Relaxed structures from a DFT study of the midpoint of the slip by 1/2[1-11] on (110) in a random bcc W0.5V0.5 alloy

They can include metastable forms and reference structures, such as a clean host or a free molecule. Learned potentials proposed many of the starting structures, and made any amorphous part.

The alloy (36 V and 36 W atoms), relaxed in r2SCAN with the slip held at 50% of its length:
72
Lattice="7.1093 -5.027 0 1.7773 10.0541 0 -1.333 0 13.2294" pbc="T T T"
V 5.757 -1.277 1.248
V 3.12 -1.217 1.245
W 4.883 1.211 1.223
V 2.192 1.257 1.202
W 1.273 3.748 1.19
W 3.959 3.748 1.248
W 3.116 6.298 1.199
W 2.254 8.831 1.19
V 6.654 -3.79 1.25
V 7.551 1.2 1.252
W 6.694 3.775 1.262
V 5.794 6.304 1.265
W 4.918 -2.514 3.395
V 1.335 0.045 3.402
W 3.984 0.029 3.419
V 6.688 -0.003 3.413
V 0.462 2.508 3.395
V 3.077 2.508 3.425
V 2.21 5.01 3.436
W 4.882 5.017 3.445
V 7.58 5.038 3.421
W 1.327 7.522 3.432
W 3.992 7.552 3.413
W 5.776 2.495 3.469
W 6.695 -3.764 5.589
W 3.11 -1.213 5.614
W 5.804 -1.227 5.598
V 2.228 1.289 5.582
V 4.886 1.277 5.581
V 7.574 1.252 5.585
W 1.372 3.785 5.564
V 3.991 3.777 5.584
V 6.656 3.76 5.591
V 3.104 6.266 5.599
W 5.772 6.269 5.617
W 2.22 8.809 5.589
W 3.088 2.503 7.741
W 5.771 2.52 7.739
V 2.22 5.021 7.75
V 4.903 -2.498 7.789
V 1.345 0.03 7.796
V 3.995 0.003 7.776
W 6.682 -0.011 7.78
V 0.465 2.516 7.791
V 4.888 5.031 7.76
W 7.559 5.04 7.787
W 1.334 7.538 7.771
W 4.006 7.549 7.777
V 5.806 -1.254 9.937
V 2.203 1.234 9.933
W 4.899 1.22 9.934
V 1.313 3.756 9.92
W 3.986 3.763 9.905
V 6.678 3.762 9.938
V 0.439 6.279 9.933
W 3.068 6.29 9.923
W 5.793 6.286 9.943
W 3.108 -1.225 9.957
W -0.413 1.262 9.966
V 2.204 8.812 9.965
V 4.006 -0.04 12.133
V 6.664 -0.009 12.096
W 3.088 2.447 12.098
V 0.453 2.494 12.105
W 5.813 2.475 12.134
W 2.147 5.014 12.085
W 4.894 5.033 12.146
V 7.572 5.028 12.127
V 1.315 7.579 12.059
W 4.922 -2.497 12.195
V 1.311 0.006 12.175
W 3.96 7.576 12.187

The alloy (36 V and 36 W atoms), relaxed in r2SCAN with the slip held at 50% of its length:
72
Lattice="7.1093 -5.027 0 1.7773 10.0541 0 0.4443 -1.2568 13.2308" pbc="T T T"
V 5.359 -3.753 1.041
V 0.922 1.27 1.043
V 4.446 -1.263 1.069
V 7.121 -1.294 1.063
W 1.779 -1.199 1.098
V 3.536 1.224 1.094
W 6.205 1.177 1.105
W 2.613 3.743 1.129
W 5.307 3.745 1.118
W 8.028 3.793 1.1
V 1.747 6.274 1.054
W 4.41 6.317 1.06
W 6.711 -3.777 3.339
V 3.13 -1.23 3.396
W 5.771 -1.206 3.356
W 7.548 1.246 3.446
V 2.252 1.258 3.354
V 4.844 1.276 3.427
V 1.337 3.765 3.418
W 3.088 6.259 3.428
W 5.777 6.291 3.391
V 2.257 8.788 3.449
W 6.654 3.75 3.465
V 3.972 3.763 3.472
W 4.897 -2.476 5.603
W 7.575 -2.483 5.59
W 1.371 0.004 5.582
V 4.014 0.03 5.579
V 6.657 0.024 5.596
W 3.142 2.53 5.586
V 5.767 2.517 5.622
V 8.427 2.507 5.612
V 2.234 5.025 5.609
V 4.875 5.01 5.62
W 7.554 5.014 5.625
W 4.006 7.548 5.598
V 6.688 -3.757 7.769
V 5.771 -1.251 7.762
V 3.131 -1.229 7.776
W 4.86 1.248 7.751
V 2.24 1.261 7.775
W 7.546 1.263 7.751
W 1.344 3.76 7.785
V 3.993 3.764 7.759
V 6.662 3.775 7.758
W 3.111 6.282 7.781
W 5.787 6.292 7.767
W 2.232 8.808 7.78
W 4.89 -2.478 9.942
V 3.978 -0.014 9.95
W 5.757 2.504 9.93
W 4.843 5.029 9.937
W 7.577 5.027 9.933
V 7.585 -2.511 9.959
W 1.374 0 9.958
W 6.668 -0.036 9.953
V 3.08 2.503 9.953
V 8.459 2.504 9.955
V 2.216 5.022 9.954
V 3.98 7.553 9.97
W 6.706 -3.761 12.138
V 3.089 -1.253 12.126
V 5.779 -1.28 12.135
V 2.215 1.233 12.116
W 4.843 1.203 12.128
W 7.584 1.23 12.111
V 1.33 3.759 12.119
W 3.93 3.76 12.105
W 6.683 3.77 12.127
V 3.082 6.298 12.095
W 5.755 6.331 12.124
V 2.259 8.79 12.113

The alloy (36 V and 36 W atoms), relaxed in r2SCAN with the slip held at 50% of its length:
72
Lattice="7.1093 -5.027 0 1.7773 10.0541 0 -0.4443 1.2568 13.2331" pbc="T T T"
V 7.121 -1.273 1.037
V 4.445 -1.241 1.034
V 0.904 1.252 1.043
V 3.522 1.241 1.054
W 6.222 1.213 1.058
W 2.615 3.741 1.088
W 5.308 3.748 1.112
W 8.02 3.784 1.087
V 1.763 6.26 1.083
W 4.42 6.292 1.098
V 7.135 6.288 1.069
W 3.551 8.837 1.056
W 6.272 -2.525 3.197
V 2.649 0.047 3.183
W 5.322 -0.002 3.214
V 1.807 2.512 3.231
V 0.922 5.005 3.227
V 4.403 2.506 3.293
W 7.104 2.483 3.33
V 3.54 5.024 3.279
W 6.219 5.034 3.323
W 2.657 7.536 3.327
W 5.322 7.58 3.273
V 1.792 10.062 3.252
W 1.335 -0.027 5.534
W 4.887 -2.536 5.603
W 3.994 0.026 5.567
W 6.685 0.049 5.585
W 0.497 2.523 5.574
V 3.123 2.546 5.576
V 5.744 2.554 5.59
V 4.894 5.045 5.616
V 7.548 5.002 5.598
W 2.262 5.063 5.565
V 3.991 7.508 5.647
V 1.341 7.55 5.649
W 6.681 -3.765 7.778
W 3.124 -1.248 7.772
V 5.799 -1.248 7.784
W 7.562 1.247 7.797
V 2.242 1.28 7.779
V 4.876 1.267 7.775
V 1.35 3.774 7.798
W 3.966 3.766 7.759
W 6.657 3.779 7.771
V 3.105 6.28 7.784
V 5.776 6.286 7.775
W 2.228 8.8 7.798
W 4.913 -2.514 9.936
W 3.999 0.036 9.939
V 6.695 0 9.947
V 3.086 2.498 9.945
V 2.19 5.014 9.945
W 4.869 5.021 9.935
W 3.958 7.546 9.946
V 1.317 0.013 9.965
W 0.485 2.511 9.959
W 5.777 2.477 9.952
V 7.574 5.022 9.954
V 1.328 7.534 9.961
V 6.693 -3.774 12.13
W 3.095 -1.22 12.143
V 4.887 1.237 12.134
V 7.555 1.242 12.121
V 2.198 1.261 12.132
V 1.32 3.747 12.126
W 3.954 3.718 12.125
W 6.7 3.746 12.121
W 3.046 6.276 12.126
W 5.792 6.285 12.147
V 2.202 8.809 12.126
W 5.813 -1.246 12.151

The alloy (36 V and 36 W atoms), relaxed in r2SCAN with the slip held at 50% of its length:
72
Lattice="7.1093 -5.027 0 1.7773 10.0541 0 1.333 0 13.2453" pbc="T T T"
V 7.121 -1.272 1.072
V 4.441 -1.236 1.077
V 3.526 1.236 1.082
W 6.221 1.206 1.062
V 0.901 1.26 1.076
W 2.619 3.738 1.099
W 5.305 3.742 1.087
W 8.022 3.786 1.065
V 1.765 6.255 1.073
W 4.42 6.288 1.074
V 7.128 6.294 1.077
W 3.556 8.842 1.06
W 6.254 -2.511 3.213
W 5.328 0.019 3.249
V 2.667 0.05 3.224
V 1.796 2.503 3.235
V 8.894 5.05 3.234
W 2.648 7.529 3.249
W 5.327 7.558 3.244
V 8.021 -0.009 3.251
V 4.423 2.498 3.268
W 7.108 2.494 3.27
V 3.546 5.007 3.256
W 6.216 5.019 3.253
W 0.914 1.269 5.434
V 6.242 1.278 5.444
W 2.734 3.768 5.432
V 5.353 3.775 5.416
V 7.972 3.767 5.434
V 1.785 6.283 5.407
V 4.425 6.258 5.431
W 3.512 8.794 5.418
W 4.422 -1.196 5.469
W 7.155 -1.214 5.473
V 3.577 1.289 5.465
W 7.097 6.258 5.452
W 5.736 2.509 7.718
W 8.444 2.52 7.724
V 4.888 5.013 7.724
W 4.92 -2.493 7.787
V 7.575 -2.484 7.811
W 1.339 0.021 7.804
V 6.651 0.008 7.781
V 3.991 0.051 7.807
V 3.104 2.504 7.802
W 2.235 5 7.758
V 7.571 5.017 7.769
W 4.021 7.525 7.772
V 3.973 3.761 9.943
W 6.653 3.757 9.929
W 5.735 6.284 9.948
W 6.688 -3.769 9.959
V 8.465 -1.253 9.986
V 3.094 -1.244 9.994
W 5.77 -1.211 9.978
V 4.858 1.247 9.972
W 7.561 1.217 9.95
W 2.254 1.263 9.994
V 9.355 3.753 9.969
V 3.113 6.272 9.954
V 1.36 0.002 12.136
V 3.974 0.01 12.148
V 6.667 -0.018 12.145
V 3.095 2.494 12.146
W 5.734 2.457 12.123
W 8.479 2.482 12.112
V 2.228 5.01 12.121
W 4.824 5.013 12.118
W 7.568 5.025 12.14
V 3.981 7.55 12.11
W 4.87 -2.474 12.152
W 7.584 -2.497 12.176

The alloy (36 V and 36 W atoms), relaxed in r2SCAN with the slip held at 50% of its length:
72
Lattice="7.1093 -5.027 0 1.7773 10.0541 0 -1.333 0 13.237" pbc="T T T"
V 5.352 -3.762 1.072
V 7.121 -1.272 1.062
W 1.777 -1.213 1.068
V 4.442 -1.236 1.063
V 3.525 1.238 1.074
W 6.223 1.208 1.067
V 0.899 1.258 1.07
W 2.619 3.74 1.103
W 5.305 3.743 1.1
W 8.021 3.785 1.077
V 1.766 6.256 1.082
W 4.421 6.289 1.083
W 6.255 -2.515 3.215
V 2.665 0.045 3.24
W 5.326 0.019 3.248
V 1.796 2.509 3.244
W 3.553 -2.5 3.254
V 0.015 0.021 3.254
V 4.42 2.498 3.278
W 7.108 2.495 3.295
V 0.907 5.025 3.263
V 3.539 5.009 3.281
W 6.218 5.018 3.276
W 2.652 7.531 3.274
W 1.772 -1.239 5.423
W 4.446 -1.217 5.444
W 7.139 -1.224 5.44
W 0.912 1.269 5.424
V 3.554 1.285 5.408
V 6.224 1.276 5.429
W 2.7 3.788 5.413
V 5.339 3.77 5.418
V 7.989 3.758 5.439
V 1.789 6.282 5.426
V 4.437 6.265 5.429
W 5.333 -3.791 5.453
W 3.576 -2.519 7.61
V 6.227 -2.489 7.643
V 5.326 -0.027 7.611
V 2.676 0.065 7.614
W 4.417 2.501 7.567
W 7.083 2.511 7.635
V 3.587 5.04 7.555
V 6.226 4.993 7.598
W 2.682 7.553 7.616
W -0.007 0.016 7.654
V 1.775 2.522 7.654
W 0.912 5.025 7.676
W 3.097 -1.206 9.933
V 2.215 1.249 9.943
W 4.914 1.205 9.922
W 3.98 3.755 9.907
W 3.057 6.287 9.933
W 5.802 6.267 9.94
V 5.804 -1.243 9.953
W -0.406 1.268 9.98
V 1.302 3.74 9.97
V 6.689 3.772 9.952
V 0.438 6.291 9.987
V 2.19 8.8 10.009
V 6.666 -0.018 12.139
W 3.075 2.452 12.129
W 5.813 2.485 12.124
W 2.16 5.015 12.133
W 4.901 5.024 12.145
V 7.572 5.028 12.15
V 1.316 7.556 12.131
W 4.915 -2.495 12.168
V 1.309 0.01 12.154
V 4 -0.022 12.152
V 0.434 2.492 12.153
W 3.985 7.581 12.154

The alloy (36 V and 36 W atoms), relaxed in r2SCAN with the slip held at 50% of its length:
72
Lattice="7.1093 -5.027 0 1.7773 10.0541 0 0.4443 -1.2568 13.2312" pbc="T T T"
V 5.36 -3.776 1.095
V 7.126 -1.268 1.09
W 1.779 -1.216 1.084
V 4.449 -1.241 1.093
V 0.9 1.249 1.097
V 3.518 1.242 1.098
W 6.216 1.212 1.072
W 2.618 3.746 1.108
W 5.304 3.751 1.098
W 8.019 3.785 1.087
V 1.761 6.26 1.091
W 4.42 6.288 1.093
W 6.259 -2.52 3.225
V 2.672 0.04 3.24
W 5.324 0.019 3.249
V 1.802 2.508 3.241
V 7.129 -5.013 3.257
W 3.554 -2.503 3.259
V 8.014 0 3.253
V 4.418 2.504 3.272
W 7.102 2.499 3.295
V 3.533 5.015 3.272
W 6.215 5.019 3.279
W 2.65 7.532 3.281
W 1.78 -1.246 5.439
W 7.136 -1.23 5.439
W 0.921 1.259 5.436
V 3.566 1.286 5.43
V 6.218 1.274 5.433
W 2.703 3.788 5.412
V 5.322 3.779 5.439
V 1.791 6.282 5.438
W 5.33 -3.787 5.465
W 4.447 -1.219 5.462
V 7.985 3.763 5.45
V 4.435 6.273 5.455
W 7.12 -5.02 7.628
W 3.566 -2.508 7.627
V 6.237 -2.498 7.63
V 2.69 0.018 7.637
V 5.32 0.008 7.607
W 8.008 -0.006 7.618
V 1.794 2.525 7.613
W 4.417 2.504 7.572
W 7.106 2.524 7.572
V 3.554 5.019 7.587
V 6.211 5.035 7.594
W 2.673 7.536 7.619
W 5.352 -3.782 9.798
V 7.127 -1.257 9.812
V 1.773 -1.247 9.841
W 6.224 1.229 9.777
W 0.94 1.27 9.815
V 3.518 1.263 9.78
V 2.62 3.764 9.769
W 5.315 3.768 9.753
V 8.031 3.753 9.793
V 1.797 6.275 9.782
W 4.385 6.273 9.812
W 4.441 -1.232 9.858
V 5.789 -1.283 12.146
W 4.829 1.201 12.106
W 7.593 1.22 12.103
V 1.321 3.737 12.105
W 3.927 3.785 12.097
W 6.691 3.779 12.108
V 3.079 6.296 12.137
V 2.255 8.803 12.111
W 6.713 -3.783 12.182
V 3.08 -1.243 12.155
V 2.21 1.233 12.158
W 5.769 6.334 12.156

The alloy (36 V and 36 W atoms), relaxed in r2SCAN with the slip held at 50% of its length:
72
Lattice="7.1096 -5.0273 0 1.7774 10.0546 0 -1.3331 0 13.234" pbc="T T T"
W 6.714 -3.81 1.221
W 3.066 -1.214 1.227
W 5.788 -1.224 1.191
V 2.241 1.274 1.205
V 4.876 1.292 1.189
V 1.371 3.745 1.23
V 3.99 3.717 1.237
W 6.681 3.75 1.241
W 3.061 6.277 1.222
V 2.207 8.796 1.241
V 7.552 1.23 1.265
W 5.77 6.295 1.255
V 4.893 -2.52 3.427
V 1.316 0.003 3.432
W 3.962 0.013 3.406
W 6.69 -0.002 3.407
W 0.475 2.483 3.417
V 3.091 2.504 3.396
W 5.778 2.517 3.422
V 2.232 5.029 3.416
W 4.87 5.036 3.413
V 7.583 5.026 3.446
W 1.363 7.555 3.438
V 3.964 7.559 3.432
V 6.688 -3.791 5.576
W 5.788 -1.264 5.614
W 3.058 -1.246 5.596
V 2.186 1.241 5.616
W 4.88 1.252 5.611
V 7.589 1.258 5.593
W 1.342 3.772 5.612
W 3.98 3.777 5.586
V 6.697 3.774 5.574
V 3.093 6.297 5.576
W 5.776 6.291 5.568
V 2.223 8.805 5.57
V 1.338 0.022 7.749
W 7.588 5.043 7.734
W 1.363 7.522 7.72
W 4.895 -2.483 7.791
V 3.976 0.008 7.799
V 6.679 -0.015 7.802
V 0.461 2.527 7.803
W 3.073 2.495 7.816
W 5.778 2.485 7.775
V 2.215 5.02 7.774
W 4.874 5.041 7.773
V 3.989 7.555 7.754
W 3.125 -1.212 9.918
V 5.782 -1.244 9.935
V 3.981 3.745 9.944
W 6.662 3.772 9.95
W 0.442 6.241 9.941
W 3.115 6.258 9.912
V 5.78 6.293 9.922
W 2.24 8.824 9.938
V 4.869 1.243 9.957
W -0.42 1.295 9.954
V 2.222 1.286 9.961
V 1.331 3.746 9.955
W 4.905 -2.518 12.101
V 1.333 0.067 12.129
V 3.96 0.052 12.107
V 3.107 2.493 12.138
W 5.756 2.471 12.141
W 2.218 4.977 12.146
W 4.915 5.02 12.099
V 7.585 4.998 12.128
V 1.329 7.568 12.136
W 3.987 7.582 12.106
W 6.64 -0.047 12.177
V 0.46 2.488 12.154

The alloy (36 V and 36 W atoms), relaxed in r2SCAN with the slip held at 50% of its length:
72
Lattice="7.1096 -5.0273 0 1.7774 10.0546 0 0.4444 -1.2568 13.2305" pbc="T T T"
V 3.574 1.289 1.021
V 6.176 1.274 1.043
V 1.782 6.266 1.047
W 5.328 -3.787 1.148
V 1.775 -1.259 1.113
W 4.395 -1.198 1.102
W 7.128 -1.23 1.06
W 0.929 1.242 1.081
V 2.708 3.749 1.051
V 5.292 3.731 1.059
W 8.038 3.73 1.093
W 4.414 6.267 1.118
W 7.545 1.286 3.349
W 5.73 -1.266 3.429
W 2.261 1.205 3.401
V 4.862 1.25 3.355
W 1.38 3.764 3.386
V 4.015 3.797 3.369
W 6.644 3.819 3.374
W 3.12 6.289 3.433
V 2.259 8.805 3.443
V 6.686 -3.781 3.458
V 3.066 -1.291 3.46
V 5.758 6.299 3.481
W 4.839 -2.509 5.637
W 7.571 -2.523 5.628
V 1.363 -0.03 5.612
V 3.961 -0.013 5.623
W 6.659 0.003 5.599
W 3.121 2.518 5.608
W 5.757 2.523 5.569
V 8.466 2.526 5.572
V 2.251 5.029 5.594
V 4.864 5.035 5.59
W 7.557 5.03 5.593
V 3.999 7.55 5.61
W 3.138 6.268 7.725
W 2.254 8.812 7.749
W 6.678 -3.743 7.804
V 3.122 -1.239 7.759
V 5.758 -1.247 7.793
W 4.849 1.242 7.804
W 7.549 1.236 7.764
V 2.241 1.266 7.795
V 1.343 3.76 7.78
V 3.986 3.761 7.757
W 6.647 3.784 7.777
V 5.772 6.293 7.766
W 4.907 -2.475 9.939
V 7.56 -2.507 9.949
V 3.115 2.487 9.946
V 5.755 2.497 9.95
W 2.21 4.994 9.929
W 4.895 5.003 9.929
W 1.364 0.03 9.971
V 4.011 0.024 9.966
V 6.631 -0.005 9.954
W 8.433 2.52 9.967
V 7.56 5.035 9.962
W 4.019 7.563 9.96
W 6.677 -3.773 12.106
V 3.117 -1.224 12.135
V 5.753 -1.225 12.097
V 2.258 1.238 12.1
V 4.862 1.232 12.1
W 7.53 1.233 12.124
W 3.989 3.73 12.115
W 1.322 3.757 12.104
W 6.672 3.75 12.126
V 3.115 6.293 12.137
W 5.759 6.313 12.132
V 2.25 8.799 12.131

The alloy (36 V and 36 W atoms), relaxed in r2SCAN with the slip held at 50% of its length:
72
Lattice="7.1096 -5.0273 0 1.7774 10.0546 0 -0.4444 1.2568 13.232" pbc="T T T"
W 7.124 -1.255 1.065
W 4.413 -1.216 1.073
W 0.94 1.23 1.065
V 3.561 1.272 1.052
V 6.184 1.276 1.05
V 2.701 3.747 1.054
V 5.295 3.732 1.072
W 8.017 3.75 1.075
V 1.784 6.288 1.057
W 4.406 6.274 1.093
W 7.116 6.28 1.087
V 3.552 8.805 1.07
V 2.63 -0.022 3.248
V 4.411 2.515 3.237
W 0.924 5.026 3.222
V 3.558 5.025 3.217
V 6.236 -2.521 3.268
W 5.295 0.013 3.253
W 1.813 2.481 3.294
W 7.093 2.529 3.26
W 6.221 5.052 3.282
W 2.692 7.553 3.302
V 5.31 7.556 3.266
V 1.812 10.052 3.278
W 4.899 -2.532 5.538
V 1.326 -0.004 5.549
W 3.937 -0.004 5.597
W 6.685 -0.007 5.628
V 0.478 2.488 5.594
V 3.082 2.51 5.631
W 5.749 2.508 5.592
W 2.228 5.045 5.602
V 7.6 5.015 5.568
W 4.866 5.061 5.584
V 1.355 7.543 5.626
V 3.985 7.571 5.598
W 6.702 -3.756 7.741
W 2.251 8.784 7.735
V 3.111 -1.248 7.761
W 5.786 -1.231 7.799
V 7.562 1.25 7.807
V 2.239 1.268 7.766
V 4.87 1.266 7.811
W 6.655 3.749 7.782
V 1.347 3.778 7.816
W 3.954 3.754 7.821
V 3.096 6.279 7.786
W 5.765 6.3 7.786
V 4.895 -2.506 9.945
W 4.021 0.041 9.936
V 6.674 0.007 9.945
V 2.223 5.002 9.948
V 4.863 5.009 9.95
W 1.319 7.508 9.94
W 4.005 7.515 9.927
W 1.354 0.021 9.955
W 0.477 2.543 9.965
V 3.122 2.539 9.968
V 5.742 2.507 9.957
W 7.544 5.033 9.964
V 6.694 -3.773 12.132
W 5.796 -1.258 12.101
W 3.093 -1.229 12.128
W 7.543 1.242 12.13
V 2.233 1.294 12.143
V 4.865 1.29 12.12
V 1.371 3.746 12.125
V 3.974 3.743 12.13
W 6.64 3.75 12.14
W 3.096 6.245 12.133
W 5.776 6.262 12.122
V 2.221 8.813 12.143

The alloy (36 V and 36 W atoms), relaxed in r2SCAN with the slip held at 50% of its length:
72
Lattice="7.1096 -5.0273 0 1.7774 10.0546 0 1.3331 0 13.2279" pbc="T T T"
W 4.41 -1.212 1.086
W 7.119 -1.247 1.086
W 0.932 1.234 1.067
V 3.559 1.273 1.066
V 6.193 1.273 1.082
V 2.702 3.743 1.093
V 5.301 3.728 1.096
W 8.018 3.752 1.066
V 1.791 6.277 1.088
W 4.406 6.27 1.096
W 7.111 6.283 1.085
V 3.552 8.809 1.071
W 7.112 2.518 3.249
W 6.21 5.032 3.246
V 8.911 5.032 3.245
W 2.692 7.549 3.249
V 5.3 7.556 3.25
V 6.215 -2.519 3.253
V 2.653 0.005 3.254
W 5.29 0.021 3.255
W 8.025 0.002 3.256
W 1.806 2.486 3.255
V 4.424 2.504 3.253
V 3.576 5.016 3.256
V 0.889 1.224 5.378
V 8.047 3.78 5.401
V 1.825 6.285 5.439
V 4.435 6.276 5.404
W 7.118 6.298 5.422
V 3.523 8.8 5.361
W 7.093 -1.263 5.464
W 4.362 -1.249 5.465
V 3.523 1.248 5.495
W 6.225 1.266 5.5
W 2.686 3.766 5.498
W 5.35 3.79 5.472
W 1.361 0.016 7.696
W 8.421 2.469 7.731
W 7.523 5.028 7.749
W 4.029 7.53 7.678
V 4.915 -2.489 7.785
W 7.569 -2.499 7.762
V 4.036 0.036 7.783
V 6.664 -0.001 7.847
V 3.116 2.531 7.823
V 2.211 5.013 7.798
V 4.864 5.028 7.769
W 5.738 2.504 7.857
V 6.675 -3.767 9.948
W 9.319 3.773 9.947
W 3.096 6.253 9.936
W 5.776 6.26 9.923
W 3.123 -1.234 9.951
W 5.801 -1.218 9.95
V 8.457 -1.244 9.971
V 7.528 1.248 9.98
W 2.247 1.29 9.971
V 4.886 1.28 10.007
V 4.007 3.744 9.979
V 6.652 3.752 9.969
W 4.865 -2.486 12.121
W 7.569 -2.512 12.098
V 1.358 -0.001 12.114
V 4.004 0.036 12.133
V 6.644 0.034 12.124
V 3.144 2.492 12.128
V 5.758 2.482 12.133
W 8.426 2.491 12.138
W 2.217 5.012 12.139
W 4.878 4.987 12.136
W 7.554 5.004 12.11
V 3.997 7.557 12.123

The alloy (36 V and 36 W atoms), relaxed in r2SCAN with the slip held at 50% of its length:
72
Lattice="7.1096 -5.0273 0 1.7774 10.0546 0 -1.3331 0 13.2427" pbc="T T T"
V 3.557 1.268 1.049
W 5.331 -3.77 1.092
V 1.776 -1.246 1.079
W 4.409 -1.215 1.084
W 7.119 -1.249 1.077
W 0.931 1.232 1.072
V 6.193 1.275 1.062
V 2.704 3.743 1.065
V 5.299 3.729 1.079
W 8.018 3.755 1.069
V 1.796 6.28 1.068
W 4.406 6.272 1.094
V 4.42 2.505 3.236
W 7.111 2.519 3.244
W 0.917 5.027 3.241
V 3.564 5.026 3.248
V 3.526 -2.495 3.268
V 6.224 -2.522 3.274
V 0.028 0 3.278
V 2.649 0.003 3.279
W 5.294 0.015 3.254
W 1.807 2.482 3.261
W 6.205 5.034 3.25
W 2.695 7.555 3.27
W 5.328 -3.762 5.405
V 1.781 -1.248 5.407
W 4.394 -1.247 5.443
V 0.905 1.234 5.427
W 6.214 1.254 5.448
W 5.314 3.777 5.416
V 8.027 3.778 5.406
V 1.812 6.285 5.413
V 4.425 6.299 5.416
W 7.121 -1.263 5.457
V 3.522 1.238 5.458
W 2.678 3.769 5.45
V 3.533 -2.502 7.598
W 0.039 0.016 7.582
V 2.685 0.022 7.603
W 7.137 2.499 7.597
V 0.916 5.002 7.635
V 3.531 5.014 7.594
W 6.184 5.064 7.621
W 2.711 7.524 7.559
W 6.217 -2.469 7.66
V 5.326 0.001 7.689
V 1.771 2.503 7.656
W 4.402 2.491 7.682
W 3.144 -1.211 9.901
V 2.24 1.285 9.935
V 1.342 3.715 9.935
V 3.983 3.754 9.947
W 0.432 6.24 9.943
W 3.121 6.24 9.921
V 5.785 -1.22 9.985
V 4.857 1.249 9.98
W -0.427 1.289 9.99
W 6.635 3.784 9.975
V 5.798 6.313 9.958
W 2.219 8.808 9.975
W 4.897 -2.508 12.118
V 1.342 0.038 12.147
V 3.967 0.038 12.137
V 0.485 2.491 12.144
V 3.094 2.474 12.142
W 2.215 4.98 12.145
W 4.885 5.008 12.135
W 3.976 7.573 12.141
W 6.663 -0.015 12.153
W 5.755 2.491 12.163
V 7.58 5.026 12.164
V 1.336 7.556 12.159

The alloy (36 V and 36 W atoms), relaxed in r2SCAN with the slip held at 50% of its length:
72
Lattice="7.1096 -5.0273 0 1.7774 10.0546 0 0.4444 -1.2568 13.2336" pbc="T T T"
W 5.331 -3.771 1.109
V 1.779 -1.254 1.109
W 7.132 -1.253 1.077
W 4.414 -1.221 1.101
W 0.929 1.231 1.088
V 3.565 1.27 1.077
V 6.203 1.265 1.068
V 5.283 3.74 1.086
V 2.701 3.751 1.071
W 8.014 3.756 1.084
V 1.789 6.285 1.074
W 4.4 6.275 1.107
W 8.027 0.004 3.238
V 4.418 2.503 3.229
W 7.108 2.52 3.247
V 3.559 5.031 3.247
V 7.142 -5.032 3.28
V 3.527 -2.501 3.273
V 6.226 -2.521 3.27
V 2.65 0.004 3.28
W 5.298 0.014 3.253
W 1.807 2.484 3.26
W 6.204 5.033 3.256
W 2.693 7.556 3.28
W 5.335 -3.765 5.423
V 1.781 -1.254 5.436
V 0.911 1.235 5.442
W 2.672 3.776 5.449
W 5.314 3.776 5.427
V 8.031 3.774 5.433
V 1.81 6.292 5.439
V 4.426 6.297 5.44
W 7.116 -1.262 5.46
W 4.393 -1.248 5.454
V 3.517 1.239 5.464
W 6.214 1.253 5.454
W 7.151 -5.019 7.583
V 3.544 -2.498 7.599
W 6.224 -2.483 7.643
V 2.682 0.014 7.609
V 5.305 0.008 7.647
V 8.003 -0.008 7.618
V 1.789 2.526 7.613
W 4.406 2.492 7.636
W 7.116 2.487 7.614
V 3.54 5.026 7.597
W 6.208 5.04 7.615
W 2.702 7.525 7.575
V 2.66 3.76 9.73
V 5.326 -3.763 9.766
W 1.815 -1.238 9.836
W 4.459 -1.236 9.85
V 7.091 -1.233 9.794
V 6.181 1.249 9.811
W 0.934 1.321 9.803
V 3.585 1.287 9.829
V 5.31 3.757 9.763
W 8.002 3.773 9.828
W 1.763 6.225 9.804
W 4.445 6.236 9.79
W 6.674 -3.774 12.095
V 5.77 -1.225 12.149
V 2.282 1.217 12.128
V 4.859 1.227 12.126
W 7.526 1.237 12.134
W 1.339 3.748 12.073
W 3.975 3.748 12.08
W 6.642 3.755 12.129
W 5.744 6.337 12.127
V 3.118 -1.236 12.188
V 3.109 6.3 12.164
V 2.264 8.79 12.173

The alloy (36 V and 36 W atoms), relaxed in r2SCAN with the slip held at 50% of its length:
72
Lattice="7.1105 -5.0279 0 1.7776 10.0558 0 -1.3332 0 13.2287" pbc="T T T"
W 6.649 -3.776 1.158
W 3.115 -1.243 1.231
W 7.529 1.244 1.23
W 2.266 1.272 1.17
W 1.355 3.799 1.164
V 2.215 8.782 1.181
V 5.755 -1.269 1.254
V 4.918 1.249 1.308
V 6.641 3.74 1.28
V 4.039 3.79 1.297
V 3.113 6.321 1.251
W 5.737 6.263 1.283
V 4.882 -2.481 3.41
W 1.349 -0.009 3.395
V 4.031 -0.007 3.423
V 6.648 -0.012 3.436
W 0.433 2.545 3.415
W 3.144 2.517 3.436
V 5.77 2.488 3.433
W 2.236 5.036 3.449
V 4.865 5.03 3.437
W 7.524 5.017 3.392
W 1.333 7.521 3.416
V 4 7.538 3.415
W 6.67 -3.731 5.58
W 3.138 -1.245 5.571
V 5.778 -1.222 5.581
W 4.899 1.245 5.607
V 7.536 1.229 5.603
V 2.252 1.278 5.586
W 6.636 3.725 5.594
V 1.329 3.798 5.595
V 3.99 3.756 5.601
V 3.097 6.259 5.585
W 5.762 6.296 5.565
W 2.225 8.769 5.595
V 4.899 -2.481 7.775
W 1.36 0.018 7.756
V 4.041 0.015 7.773
V 6.651 0.015 7.778
V 3.108 2.518 7.774
V 5.771 2.468 7.78
W 0.436 2.57 7.763
W 2.188 5.035 7.769
W 4.871 5.01 7.772
W 7.544 5.019 7.776
V 1.323 7.498 7.78
W 4.009 7.527 7.769
W 3.157 -1.262 9.93
V 5.776 -1.224 9.929
V 4.914 1.235 9.916
W 2.238 1.28 9.948
W 6.671 3.74 9.95
V 1.301 3.811 9.939
W 3.982 3.761 9.946
V 0.43 6.259 9.933
V 3.094 6.267 9.945
V 5.796 6.299 9.944
W -0.463 1.294 9.96
W 2.221 8.761 9.954
V 4.909 -2.487 12.11
V 1.314 -0.008 12.095
V 6.662 -0.011 12.056
V 0.395 2.526 12.076
W 5.813 2.495 12.145
V 7.594 5.029 12.114
V 1.347 7.533 12.147
W 4.002 7.543 12.12
W 4.016 -0.011 12.185
W 3.072 2.506 12.197
W 2.187 5.039 12.182
W 4.935 5.045 12.153
